Relaxed surfaces of Na2N13Ti6RbAl4 (P3m1)

Miller indices refer to the conventional cell with roughly a = 3.1 Å, c = 35.0 Å. A slab's termination, or an adsorbate's site, needn't be the most stable one. Unless it was free, the lattice is the bulk crystal's, which may come from another functional.

A (0001) slab (8 Al, 26 N, 4 Na, 2 Rb and 12 Ti atoms), relaxed in r2SCAN+rVV10 with the first 42 atoms held:
52
Lattice="3.0582 0 0 0 5.297 0 0 0 50.8832" pbc="T T F"
N 0 0 12.505
N 1.529 2.648 12.505
Ti 0 1.766 13.804
Ti 1.529 4.414 13.804
N 1.529 0.883 14.743
N 0 3.531 14.743
Na 0 0 16.435
Na 1.529 2.648 16.435
N 0 1.766 18.223
N 1.529 4.414 18.223
Ti 1.529 0.883 19.13
Ti 0 3.531 19.13
N 0 0 20.469
N 1.529 2.648 20.469
Ti 0 1.766 21.76
Ti 1.529 4.414 21.76
N 1.529 0.883 22.686
N 0 3.531 22.686
Al 1.529 0.883 24.616
Al 0 3.531 24.616
N 0 1.766 25.164
N 1.529 4.414 25.164
Al 0 1.766 27.102
Al 1.529 4.414 27.102
N 1.529 0.883 27.649
N 0 3.531 27.649
Al 1.529 0.883 29.587
Al 0 3.531 29.587
N 0 1.766 30.13
N 1.529 4.414 30.13
Al 0 1.766 32.065
Al 1.529 4.414 32.065
N 1.529 0.883 32.672
N 0 3.531 32.672
Na 0 0 34.439
Na 1.529 2.648 34.439
N 0 1.766 36.242
N 1.529 4.414 36.242
Ti 1.529 0.883 37.144
Ti 0 3.531 37.144
N 0 0 38.481
N 1.529 2.648 38.481
Rb 0 0.033 8.18
N 0 1.753 10.283
N 1.529 4.427 10.259
Ti 0 3.516 11.131
Ti 1.529 0.898 11.196
Ti 0 1.75 39.762
Ti 1.529 4.429 39.831
N 1.529 0.895 40.69
N 0 3.519 40.713
Rb 1.529 2.613 42.774

A (01-13) slab (16 Al, 52 N, 8 Na, 4 Rb and 24 Ti atoms), relaxed in r2SCAN+rVV10 with the first 46 atoms held:
104
Lattice="3.0582 0 0 -1.5291 35.8742 0 0 0 28.095" pbc="T T F"
N 0 13.891 11.758
Ti 0 20.743 12.013
Al 0 28.907 11.969
Na 1.529 0.579 12.066
Ti 1.529 15.353 12.332
Al 1.529 31.526 12.28
N 1.529 7.094 12.397
N 0 27.018 12.398
N 0 2.533 12.527
N 1.529 22.243 12.577
N 1.529 29.636 12.709
Rb 0 9.449 12.767
N 0 16.464 12.985
N 1.529 11.902 13.115
Ti 1.529 3.608 13.189
Ti 0 23.698 13.152
Al 1.529 26.679 13.381
Na 1.529 18.31 13.471
Al 1.529 34.334 13.453
N 0 5.108 13.753
Ti 0 12.981 13.776
N 1.529 24.797 13.808
N 0 20.249 13.936
N 1.529 32.447 13.881
N 0 35.121 14.179
Ti 1.529 6.568 14.327
N 1.529 14.477 14.341
Na 0 1.166 14.649
Ti 1.529 21.329 14.596
Al 1.529 29.494 14.552
Ti 0 15.94 14.914
Al 0 32.113 14.862
N 0 7.681 14.98
N 1.529 27.604 14.981
N 1.529 3.119 15.11
N 0 22.83 15.16
Rb 1.529 10.036 15.35
N 0 30.223 15.292
N 1.529 17.051 15.567
N 0 12.489 15.698
Ti 1.529 24.285 15.735
Ti 0 4.195 15.771
Al 0 27.265 15.963
Al 0 34.921 16.035
Na 0 18.896 16.053
N 1.529 5.694 16.336
N 1.529 10.963 7.973
Na 1.529 17.47 8.346
Al 1.529 33.122 8.549
Ti 0 11.804 8.619
N 1.529 31.343 8.676
N 0 19.176 8.885
N 0 34.031 8.95
Na 0 0.18 9.272
N 1.529 13.368 9.329
Rb 1.529 8.766 9.43
Ti 1.529 20.144 9.527
Al 1.529 28.188 9.597
Al 0 30.946 9.566
N 1.529 26.431 9.818
N 1.529 2.082 9.996
Ti 0 14.543 9.988
N 0 21.713 10.12
N 0 29.068 10.052
N 1.529 15.873 10.404
Ti 0 2.996 10.635
N 0 11.195 10.55
Al 0 26.036 10.715
Ti 1.529 22.97 10.758
Na 0 17.727 10.917
Al 0 33.768 10.88
Ti 1.529 12.239 11.17
N 0 24.189 11.245
N 1.529 4.63 11.257
N 0 31.858 11.279
N 1.529 19.634 11.406
N 1.529 34.533 11.592
Ti 0 5.816 11.958
Ti 1.529 13.743 16.144
N 0 25.423 16.414
N 1.529 20.874 16.481
N 0 33.057 16.528
N 1.529 35.745 16.678
N 0 14.92 16.794
Ti 0 7.288 16.951
Ti 0 22.031 16.959
Al 0 30.075 17.256
Al 1.529 32.469 17.31
Na 1.529 1.667 17.403
Ti 1.529 16.544 17.482
N 0 3.715 17.628
N 1.529 8.361 17.575
N 1.529 23.357 17.644
N 0 28.153 17.662
N 1.529 30.801 17.903
Ti 1.529 4.957 18.1
N 0 17.364 18.095
Ti 0 24.801 18.25
Al 1.529 27.492 18.401
N 0 6.186 18.747
Rb 0 10.701 18.73
N 1.529 25.788 18.963
Ti 1.529 7.701 19.49
N 0 8.538 20.153

A (01-12) slab (16 Al, 52 N, 8 Na, 4 Rb and 24 Ti atoms), relaxed in r2SCAN+rVV10 with the first 45 atoms held:
104
Lattice="3.0582 0 0 0 35.382 0 0 0 29.1169" pbc="T T F"
Al 0 30.841 12.359
Na 1.529 0.389 12.505
Ti 1.529 12.236 12.497
Ti 0 5.801 12.579
Na 0 17.573 12.582
N 0 28.925 12.649
Ti 1.529 22.971 12.658
N 0 2.304 13.108
Al 0 25.926 13.103
N 0 13.687 13.17
N 1.529 19.473 13.187
N 1.529 6.862 13.311
N 0 24.018 13.392
Al 0 33.556 13.734
Ti 1.529 3.328 13.846
Ti 1.529 15.104 13.849
Rb 0 9.184 13.852
Ti 0 20.502 13.924
N 0 31.642 14.023
N 1.529 11.605 14.379
N 0 4.782 14.519
Al 0 28.648 14.477
N 1.529 34.288 14.516
N 0 16.165 14.581
N 1.529 21.958 14.597
N 0 26.733 14.767
Al 1.529 31.238 14.978
Na 0 0.786 15.124
Ti 0 12.633 15.116
Ti 1.529 6.197 15.197
Na 1.529 17.969 15.201
Ti 0 23.367 15.276
N 1.529 29.322 15.268
N 1.529 2.7 15.727
Al 1.529 26.323 15.722
N 1.529 14.084 15.789
N 0 19.869 15.806
N 0 7.259 15.93
N 1.529 24.415 16.011
Al 1.529 33.952 16.352
Ti 0 3.724 16.465
Rb 1.529 9.58 16.471
Ti 0 15.501 16.467
Ti 1.529 20.899 16.543
N 1.529 32.039 16.642
N 1.529 18.824 8.101
Ti 0 19.658 8.717
N 0 30.924 8.759
Al 0 32.709 8.756
N 1.529 11.179 9.167
N 1.529 33.584 9.222
Al 0 27.686 9.444
N 1.529 21.207 9.547
N 0 25.919 9.547
Al 1.529 30.452 9.614
Na 0 0.209 9.691
Na 1.529 17.209 9.769
Ti 0 11.963 9.881
N 1.529 28.541 9.954
Ti 0 22.345 10.24
Rb 1.529 8.912 10.393
Al 1.529 25.452 10.407
N 1.529 2.055 10.554
N 0 18.969 10.632
N 1.529 13.472 10.683
N 1.529 23.583 10.835
Al 1.529 33.179 11.127
Ti 0 2.932 11.246
Ti 1.529 19.987 11.274
Ti 0 14.54 11.45
N 1.529 31.245 11.383
N 0 11.227 11.757
N 1.529 4.578 11.891
Al 1.529 28.232 11.858
N 0 33.891 11.893
N 1.529 15.799 12.009
N 0 21.541 11.999
N 1.529 26.338 12.149
N 0 11.972 16.936
N 1.529 5.202 17.125
N 0 34.71 17.063
N 1.529 16.542 17.173
N 0 22.227 17.222
Al 1.529 29.034 17.213
Al 0 31.418 17.409
Ti 1.529 13.19 17.509
N 1.529 27.078 17.482
Ti 1.529 23.669 17.833
Na 1.529 1.088 17.909
Ti 0 6.733 17.853
N 0 29.716 17.907
Na 0 18.229 18.102
Al 0 26.364 18.169
N 0 3.119 18.28
N 0 14.3 18.264
N 1.529 7.756 18.569
N 0 24.62 18.595
Ti 1.529 4.332 18.835
Ti 1.529 15.828 19.066
N 0 5.496 19.577
N 0 16.625 19.744
Rb 0 9.987 19.896
Ti 1.529 6.949 20.424
N 0 7.731 21.153

A (01-11) slab (16 Al, 52 N, 8 Na, 4 Rb and 24 Ti atoms), relaxed in r2SCAN+rVV10 with the first 48 atoms held:
104
Lattice="3.0582 0 0 -1.5291 35.0834 0 0 0 28.2868" pbc="T T F"
N 0 2.057 11.872
Ti 1.529 12.007 12.004
N 0 21.345 12.182
Al 1.529 32.975 12.187
N 1.529 31.045 12.333
N 1.529 6.587 12.414
Na 0 17.323 12.487
Al 1.529 28.026 12.562
Ti 1.529 3.023 12.684
N 1.529 26.094 12.708
N 0 13.404 12.783
Ti 1.529 22.7 12.965
N 0 33.647 13.021
Rb 0 8.862 13.127
N 1.529 19.172 13.232
Al 0 30.57 13.254
N 0 28.638 13.401
N 0 4.423 13.463
Ti 1.529 14.766 13.565
Al 0 25.614 13.63
Na 0 0.392 13.768
N 1.529 11.237 13.833
N 0 23.69 13.775
Ti 0 20.144 14.044
Ti 1.529 5.783 14.246
N 0 15.769 14.375
N 1.529 2.257 14.513
Ti 0 12.207 14.645
N 1.529 21.545 14.823
Al 0 33.175 14.828
N 0 31.245 14.974
N 0 6.787 15.055
Na 1.529 17.523 15.127
Al 0 28.226 15.203
Ti 0 3.223 15.325
N 0 26.294 15.349
N 1.529 13.604 15.424
Ti 0 22.9 15.606
N 1.529 33.847 15.662
Rb 1.529 9.062 15.768
N 0 19.372 15.873
Al 1.529 30.77 15.895
N 1.529 28.838 16.042
N 1.529 4.623 16.104
Ti 0 14.966 16.206
Al 1.529 25.814 16.271
Na 1.529 0.592 16.409
N 1.529 23.889 16.416
N 1.529 18.911 8.11
N 1.529 11.141 8.636
Ti 0 19.7 8.782
N 1.529 2.214 9.289
Ti 0 11.886 9.385
Rb 1.529 8.778 9.725
Na 1.529 17.178 9.654
N 1.529 21.184 9.724
N 0 30.846 9.664
Al 0 32.623 9.767
Ti 0 2.882 10.067
N 0 25.872 10.075
Al 0 27.64 10.112
N 1.529 13.356 10.289
N 1.529 33.441 10.314
Ti 0 22.279 10.498
Al 1.529 30.357 10.503
N 0 18.87 10.643
N 1.529 28.441 10.699
Na 1.529 0.244 10.778
Al 1.529 25.35 10.904
N 1.529 4.355 10.958
Ti 0 14.374 11.126
N 0 11.045 11.211
N 1.529 23.457 11.191
Ti 1.529 19.842 11.35
Ti 0 5.396 11.793
N 1.529 15.59 11.777
N 0 11.419 16.425
Ti 1.529 20.528 16.478
Ti 0 6.129 16.935
N 1.529 15.967 16.966
N 0 2.476 17.129
Ti 1.529 12.596 17.078
N 0 21.679 17.377
Al 1.529 33.442 17.519
Ti 1.529 3.672 17.743
N 1.529 7.087 17.715
N 1.529 31.499 17.691
N 0 13.659 17.913
Na 0 17.628 17.938
Al 1.529 28.419 17.958
N 1.529 26.445 18.081
Ti 1.529 23.038 18.164
N 0 34.154 18.29
Al 0 30.79 18.369
N 0 4.762 18.582
Al 0 25.686 18.714
N 0 29.045 18.701
Ti 1.529 15.159 18.807
N 0 23.915 19.008
Na 0 0.534 19.17
Rb 0 9.246 19.212
Ti 1.529 6.168 19.521
N 0 15.929 19.516
N 0 6.901 20.3

A (10-10) slab (16 Al, 52 N, 8 Na, 4 Rb and 24 Ti atoms), relaxed in r2SCAN+rVV10 with the first 52 atoms held:
104
Lattice="3.0582 0 0 0 34.9832 0 0 0 27.3768" pbc="T T F"
Ti 1.529 2.697 11.481
N 1.529 6.272 11.481
Ti 1.529 11.707 11.481
N 1.529 15.28 11.481
Ti 1.529 19.667 11.481
N 1.529 23.223 11.481
Al 1.529 25.152 11.481
N 1.529 28.185 11.481
Al 1.529 30.123 11.481
N 1.529 33.208 11.481
N 0 4.035 12.364
Rb 0 8.486 12.364
N 0 13.041 12.364
Na 0 16.971 12.364
N 0 21.005 12.364
Na 0 34.976 12.364
N 1.529 1.795 13.247
Ti 1.529 5.332 13.247
N 1.529 10.802 13.247
Ti 1.529 14.34 13.247
N 1.529 18.759 13.247
Ti 1.529 22.297 13.247
N 1.529 25.701 13.247
Al 1.529 27.638 13.247
N 1.529 30.666 13.247
Al 1.529 32.602 13.247
Ti 0 2.697 14.13
N 0 6.272 14.13
Ti 0 11.707 14.13
N 0 15.28 14.13
Ti 0 19.667 14.13
N 0 23.223 14.13
Al 0 25.152 14.13
N 0 28.185 14.13
Al 0 30.123 14.13
N 0 33.208 14.13
N 1.529 4.035 15.013
Rb 1.529 8.486 15.013
N 1.529 13.041 15.013
Na 1.529 16.971 15.013
N 1.529 21.005 15.013
Na 1.529 34.976 15.013
N 0 1.795 15.895
Ti 0 5.332 15.895
N 0 10.802 15.895
Ti 0 14.34 15.895
N 0 18.759 15.895
Ti 0 22.297 15.895
N 0 25.701 15.895
Al 0 27.638 15.895
N 0 30.666 15.895
Al 0 32.602 15.895
N 1.529 1.968 8.123
N 1.529 11.074 8.058
N 1.529 18.915 8.147
Ti 0 2.69 8.879
Ti 0 11.764 8.864
Ti 0 19.648 8.883
Rb 1.529 8.661 8.976
Na 1.529 0.161 9.579
Na 1.529 17.101 9.591
N 1.529 4.119 9.874
N 1.529 13.15 9.871
N 1.529 21.078 9.893
N 0 10.792 10.625
N 0 30.652 10.641
N 0 1.756 10.665
N 0 18.724 10.679
Ti 0 22.112 10.732
N 0 25.713 10.662
Ti 0 5.131 10.775
Ti 0 14.125 10.772
Al 0 27.457 10.804
Al 0 32.38 10.897
Ti 1.529 2.929 16.604
Ti 1.529 11.926 16.603
Ti 1.529 19.875 16.587
N 1.529 15.289 16.717
Al 1.529 25.152 16.75
N 1.529 6.261 16.755
N 1.529 23.263 16.817
N 1.529 28.159 16.82
Al 1.529 30.086 16.782
N 1.529 33.207 16.771
N 0 3.913 17.501
N 0 12.937 17.504
N 0 20.953 17.56
Na 0 34.957 17.741
Na 0 16.888 17.802
Rb 0 8.384 18.404
Ti 1.529 5.291 18.514
Ti 1.529 14.366 18.503
Ti 1.529 22.248 18.465
N 1.529 25.635 18.62
N 1.529 30.672 18.61
Al 1.529 32.621 18.617
Al 1.529 27.587 18.699
Al 0 24.824 19.191
N 0 5.982 19.321
N 0 15.089 19.259
Al 0 29.924 19.251
N 0 33.288 19.267
N 0 23.04 19.381
N 0 28.166 19.475
